Relaxed crystal structures

LiYb2Cl5 (C2/c), relaxed in r2SCAN:
{"group": "C2/c", "cell": {"a": 15.224, "b": 6.469, "c": 7.112, "beta": 95.66}, "sites": [["Li", "4c", 0.25, 0.25, 0], ["Yb", "8f", 0.1036, 0.2257, 0.5697], ["Cl", "4e", 0, 0.0681, 0.25], ["Cl", "8f", 0.0915, 0.3812, 0.925], ["Cl", "8f", 0.219, 0.0727, 0.3159]]}

NaLi4Cl5 (C2/m), relaxed in r2SCAN:
{"group": "C2/m", "cell": {"a": 12.249, "b": 3.68, "c": 9.084, "beta": 119.41}, "sites": [["Na", "2a", 0, 0, 0], ["Li", "4i", 0.3999, 0, 0.5952], ["Li", "4i", 0.1966, 0, 0.7932], ["Cl", "2c", 0, 0, 0.5], ["Cl", "4i", 0.2052, 0, 0.3098], ["Cl", "4i", 0.6056, 0, 0.8891]]}

Li4CuCl5 (C2/m), relaxed in r2SCAN:
{"group": "C2/m", "cell": {"a": 11.962, "b": 3.617, "c": 8.838, "beta": 119.32}, "sites": [["Cu", "2a", 0, 0, 0], ["Li", "4i", 0.4013, 0, 0.6023], ["Li", "4i", 0.2014, 0, 0.7996], ["Cl", "2c", 0, 0, 0.5], ["Cl", "4i", 0.2001, 0, 0.3002], ["Cl", "4i", 0.5996, 0, 0.9013]]}

Li4CuCl5 (P3m1), relaxed in r2SCAN:
{"group": "P3m1", "cell": {"a": 3.647, "c": 15.128}, "sites": [["Cu", "1b", "1/3", "2/3", 0.0656], ["Li", "1c", "2/3", "1/3", 0.29], ["Li", "1b", "1/3", "2/3", 0.4869], ["Li", "1a", 0, 0, 0.6824], ["Li", "1c", "2/3", "1/3", 0.8775], ["Cl", "1a", 0, 0, -0.0113], ["Cl", "1b", "1/3", "2/3", 0.2103], ["Cl", "1a", 0, 0, 0.4017], ["Cl", "1c", "2/3", "1/3", 0.5972], ["Cl", "1b", "1/3", "2/3", 0.7928]]}

Li4AgCl5 (C2/m), relaxed in r2SCAN:
{"group": "C2/m", "cell": {"a": 12.284, "b": 3.67, "c": 9.133, "beta": 119.69}, "sites": [["Ag", "2a", 0, 0, 0], ["Li", "4i", 0.4035, 0, 0.5994], ["Li", "4i", 0.2004, 0, 0.7925], ["Cl", "2c", 0, 0, 0.5], ["Cl", "4i", 0.2046, 0, 0.3109], ["Cl", "4i", 0.6075, 0, 0.8869]]}

Li4CuCl5 (P21/m), relaxed in r2SCAN:
{"group": "P2_1/m", "cell": {"a": 6.397, "b": 3.649, "c": 14.999, "beta": 96.36}, "sites": [["Cu", "2e", 0.0422, 0.25, 0.0617], ["Li", "2e", 0.506, 0.25, 0.1233], ["Li", "2e", 0.8691, 0.25, 0.3027], ["Li", "2e", 0.3701, 0.75, 0.3032], ["Li", "2e", 0.2505, 0.25, 0.5001], ["Cl", "2e", 0.7193, 0.25, -0.0085], ["Cl", "2e", 0.1812, 0.25, 0.2063], ["Cl", "2e", 0.6715, 0.75, 0.2073], ["Cl", "2e", 0.5576, 0.25, 0.4021], ["Cl", "2e", 0.0589, 0.75, 0.4014]]}

Li4CuCl5 (C2/m), relaxed in r2SCAN:
{"group": "C2/m", "cell": {"a": 6.345, "b": 3.634, "c": 15.588, "beta": 92.38}, "sites": [["Cu", "2a", 0, 0, 0], ["Li", "4i", 0.4753, 0, 0.2157], ["Li", "4i", 0.1567, 0, 0.4057], ["Cl", "4i", 0.1273, 0, 0.1274], ["Cl", "4i", 0.8129, 0, 0.3113], ["Cl", "2d", 0.5, 0, 0.5]]}

Li4CuCl5 (P2/c), relaxed in r2SCAN:
{"group": "P2/c", "cell": {"a": 15.46, "b": 3.664, "c": 6.289, "beta": 93.06}, "sites": [["Cu", "2a", 0, 0, 0], ["Li", "4g", 0.2134, 0.2312, 0.711], ["Li", "4g", 0.4049, 0.2491, 0.0704], ["Cl", "4g", 0.1234, 0.255, 0.0274], ["Cl", "4g", 0.3097, 0.2547, 0.3908], ["Cl", "2f", 0.5, 0.7511, 0.25]]}

Li4CuCl5 (P4/nmm), relaxed in r2SCAN:
{"group": "P4/nmm", "origin": 2, "cell": {"a": 3.625, "c": 26.726}, "sites": [["Cu", "2a", 0.75, 0.25, 0], ["Cl", "2c", 0.25, 0.25, 0.0574], ["Li", "2c", 0.25, 0.25, 0.1702], ["Cl", "2c", 0.25, 0.25, 0.8357], ["Cl", "2c", 0.25, 0.25, 0.2616], ["Li", "2c", 0.25, 0.25, 0.7405], ["Li", "2c", 0.25, 0.25, 0.3572], ["Cl", "2c", 0.25, 0.25, 0.6434], ["Cl", "2c", 0.25, 0.25, 0.4523], ["Li", "2c", 0.25, 0.25, 0.548]]}

Li4CuCl5 (P2/m), relaxed in r2SCAN:
{"group": "P2/m", "cell": {"a": 15.122, "b": 3.643, "c": 6.293, "beta": 90.17}, "sites": [["Cu", "2m", 0.9707, 0, 0.8086], ["Li", "2m", 0.2099, 0, 0.5002], ["Li", "2n", 0.2056, 0.5, 0.996], ["Li", "2m", 0.4029, 0, 0.8328], ["Li", "2n", 0.4025, 0.5, 0.3319], ["Cl", "2m", 0.1169, 0, 0.8295], ["Cl", "2n", 0.1083, 0.5, 0.3221], ["Cl", "2m", 0.305, 0, 0.166], ["Cl", "2n", 0.3058, 0.5, 0.6634], ["Cl", "1e", 0.5, 0.5, 0], ["Cl", "1g", 0.5, 0, 0.5]]}

Li4CuCl5 (P2/m), relaxed in PBEsol:
{"group": "P2/m", "cell": {"a": 14.911, "b": 3.615, "c": 6.24, "beta": 90.08}, "sites": [["Cu", "2m", 0.9669, 0, 0.8146], ["Li", "2m", 0.2093, 0, 0.5001], ["Li", "2n", 0.2044, 0.5, 0.9989], ["Li", "2m", 0.4025, 0, 0.8332], ["Li", "2n", 0.4023, 0.5, 0.3326], ["Cl", "2m", 0.115, 0, 0.8315], ["Cl", "2n", 0.1073, 0.5, 0.3263], ["Cl", "2m", 0.3044, 0, 0.1667], ["Cl", "2n", 0.305, 0.5, 0.6647], ["Cl", "1e", 0.5, 0.5, 0], ["Cl", "1g", 0.5, 0, 0.5]]}

Li4CuCl5 (C2/m), relaxed in PBEsol:
{"group": "C2/m", "cell": {"a": 11.82, "b": 3.582, "c": 8.735, "beta": 119.23}, "sites": [["Cu", "2a", 0, 0, 0], ["Li", "4i", 0.401, 0, 0.6023], ["Li", "4i", 0.201, 0, 0.7996], ["Cl", "2c", 0, 0, 0.5], ["Cl", "4i", 0.1998, 0, 0.2993], ["Cl", "4i", 0.5987, 0, 0.9024]]}
